Relaxed crystal structures

CaEr2S4 (Pnma), relaxed in r2SCAN:
{"group": "Pnma", "cell": {"a": 12.871, "b": 3.861, "c": 13.034}, "sites": [["Ca", "4c", 0.1307, 0.25, 0.0828], ["Er", "4c", 0.3533, 0.25, 0.2975], ["Er", "4c", 0.3927, 0.25, 0.9168], ["S", "4c", 0.0301, 0.25, 0.8818], ["S", "4c", 0.2426, 0.25, 0.4739], ["S", "4c", 0.2825, 0.25, 0.7379], ["S", "4c", 0.4663, 0.25, 0.1177]]}

CaIn2I4 (Pnma), relaxed in r2SCAN:
{"group": "Pnma", "cell": {"a": 14.119, "b": 4.635, "c": 17.133}, "sites": [["In", "4c", 0.1603, 0.25, 0.0893], ["Ca", "4c", 0.3225, 0.25, 0.3349], ["In", "4c", 0.4685, 0.25, 0.9229], ["I", "4c", 0.0497, 0.25, 0.9033], ["I", "4c", 0.2164, 0.25, 0.4936], ["I", "4c", 0.3148, 0.25, 0.7764], ["I", "4c", 0.4205, 0.25, 0.1738]]}

KCaInI4 (Pnma), relaxed in r2SCAN:
{"group": "Pnma", "cell": {"a": 16.235, "b": 4.669, "c": 15.813}, "sites": [["In", "4c", 0.1372, 0.25, 0.0716], ["Ca", "4c", 0.3549, 0.25, 0.2943], ["K", "4c", 0.3985, 0.25, 0.9092], ["I", "4c", 0.0359, 0.25, 0.8779], ["I", "4c", 0.2563, 0.25, 0.4656], ["I", "4c", 0.2638, 0.25, 0.7335], ["I", "4c", 0.4498, 0.25, 0.1268]]}

LiCdInI4 (Pnma), relaxed in r2SCAN:
{"group": "Pnma", "cell": {"a": 13.675, "b": 4.327, "c": 16.721}, "sites": [["In", "4c", 0.7307, 0.25, 0.6797], ["Cd", "4c", 0.4134, 0.25, 0.0946], ["Li", "4c", 0.4268, 0.25, 0.5878], ["I", "4c", 0.2085, 0.25, 0.1486], ["I", "4c", 0.1238, 0.25, 0.4701], ["I", "4c", 0.5266, 0.25, 0.7929], ["I", "4c", 0.4191, 0.25, 0.4177]]}

NaCdInI4 (Pnma), relaxed in r2SCAN:
{"group": "Pnma", "cell": {"a": 13.97, "b": 4.463, "c": 16.767}, "sites": [["In", "4c", 0.7252, 0.25, 0.6771], ["Cd", "4c", 0.4247, 0.25, 0.0964], ["Na", "4c", 0.4238, 0.25, 0.6034], ["I", "4c", 0.2275, 0.25, 0.1564], ["I", "4c", 0.1216, 0.25, 0.4742], ["I", "4c", 0.5191, 0.25, 0.7922], ["I", "4c", 0.4141, 0.25, 0.4158]]}

LiCdInI3Br (Pnma), relaxed in r2SCAN:
{"group": "Pnma", "cell": {"a": 13.509, "b": 4.316, "c": 16.226}, "sites": [["In", "4c", 0.739, 0.25, 0.6843], ["Cd", "4c", 0.4183, 0.25, 0.0996], ["Li", "4c", 0.4672, 0.25, 0.577], ["I", "4c", 0.2137, 0.25, 0.1576], ["I", "4c", 0.1269, 0.25, 0.4726], ["I", "4c", 0.5167, 0.25, 0.7851], ["Br", "4c", 0.4245, 0.25, 0.4238]]}

NaCdInI3Br (Pnma), relaxed in r2SCAN:
{"group": "Pnma", "cell": {"a": 13.662, "b": 4.381, "c": 16.473}, "sites": [["In", "4c", 0.7179, 0.25, 0.6698], ["Cd", "4c", 0.4228, 0.25, 0.0995], ["Na", "4c", 0.431, 0.25, 0.5928], ["I", "4c", 0.2234, 0.25, 0.1626], ["I", "4c", 0.1259, 0.25, 0.4754], ["I", "4c", 0.5126, 0.25, 0.7887], ["Br", "4c", 0.4219, 0.25, 0.4168]]}

NaCdInI2Br2 (Pnma), relaxed in r2SCAN:
{"group": "Pnma", "cell": {"a": 13.258, "b": 4.27, "c": 16.57}, "sites": [["In", "4c", 0.7127, 0.25, 0.6716], ["Cd", "4c", 0.4161, 0.25, 0.1], ["Na", "4c", 0.4102, 0.25, 0.5923], ["Br", "4c", 0.2249, 0.25, 0.161], ["I", "4c", 0.1323, 0.25, 0.4779], ["I", "4c", 0.5096, 0.25, 0.7906], ["Br", "4c", 0.4288, 0.25, 0.4147]]}

MgSb2S4 (Pnma), relaxed in r2SCAN:
{"group": "Pnma", "cell": {"a": 11.636, "b": 3.824, "c": 14.75}, "sites": [["Mg", "4c", 0.3202, 0.25, 0.3364], ["Sb", "4c", 0.1453, 0.25, 0.0544], ["Sb", "4c", 0.0435, 0.75, 0.3805], ["S", "4c", 0.1965, 0.75, 0.2707], ["S", "4c", 0.4261, 0.25, 0.1819], ["S", "4c", 0.2243, 0.25, 0.4937], ["S", "4c", 0.4542, 0.75, 0.4058]]}

NaCdInBr4 (Pnma), relaxed in r2SCAN:
{"group": "Pnma", "cell": {"a": 13.042, "b": 4.147, "c": 15.628}, "sites": [["In", "4c", 0.7275, 0.25, 0.6719], ["Cd", "4c", 0.4234, 0.25, 0.0982], ["Na", "4c", 0.4219, 0.25, 0.6026], ["Br", "4c", 0.2267, 0.25, 0.1538], ["Br", "4c", 0.1193, 0.25, 0.4765], ["Br", "4c", 0.5201, 0.25, 0.7924], ["Br", "4c", 0.418, 0.25, 0.4156]]}

LiCdInI4 (Pnma), relaxed in r2SCAN:
{"group": "Pnma", "cell": {"a": 14.308, "b": 4.342, "c": 16.034}, "sites": [["In", "4c", 0.7971, 0.25, 0.663], ["Li", "4c", 0.4444, 0.25, 0.0934], ["Cd", "4c", 0.4501, 0.25, 0.6142], ["I", "4c", 0.1871, 0.25, 0.1516], ["I", "4c", 0.1244, 0.25, 0.4786], ["I", "4c", 0.527, 0.25, 0.7868], ["I", "4c", 0.4065, 0.25, 0.4298]]}

CdInBr3 (Pnma), relaxed in r2SCAN:
{"group": "Pnma", "cell": {"a": 9.713, "b": 4.115, "c": 15.54}, "sites": [["Cd", "4c", 0.1649, 0.25, 0.0534], ["In", "4c", 0.4794, 0.25, 0.8256], ["Br", "4c", 0.2835, 0.25, 0.2113], ["Br", "4c", 0.1674, 0.25, 0.4944], ["Br", "4c", 0.0208, 0.25, 0.8962]]}

NaCdInI2Br2 (Pnma), relaxed in r2SCAN:
{"group": "Pnma", "cell": {"a": 16.54, "b": 9.354, "c": 7.209}, "sites": [["Na", "4a", 0, 0, 0], ["In", "4c", 0.2591, 0.25, 0.0459], ["Cd", "4c", 0.0646, 0.25, 0.4372], ["Br", "4c", 0.0762, 0.25, 0.7966], ["Br", "4c", 0.4315, 0.25, 0.2668], ["I", "8d", 0.1437, 0.006, 0.2929]]}

NaCdInI2Br2 (Pnma), relaxed in r2SCAN:
{"group": "Pnma", "cell": {"a": 14.098, "b": 4.336, "c": 15.516}, "sites": [["In", "4c", 0.8028, 0.25, 0.651], ["Na", "4c", 0.4258, 0.25, 0.0999], ["Cd", "4c", 0.4482, 0.25, 0.616], ["I", "4c", 0.1927, 0.25, 0.152], ["Br", "4c", 0.1182, 0.25, 0.4741], ["Br", "4c", 0.5131, 0.25, 0.7839], ["I", "4c", 0.4063, 0.25, 0.4254]]}
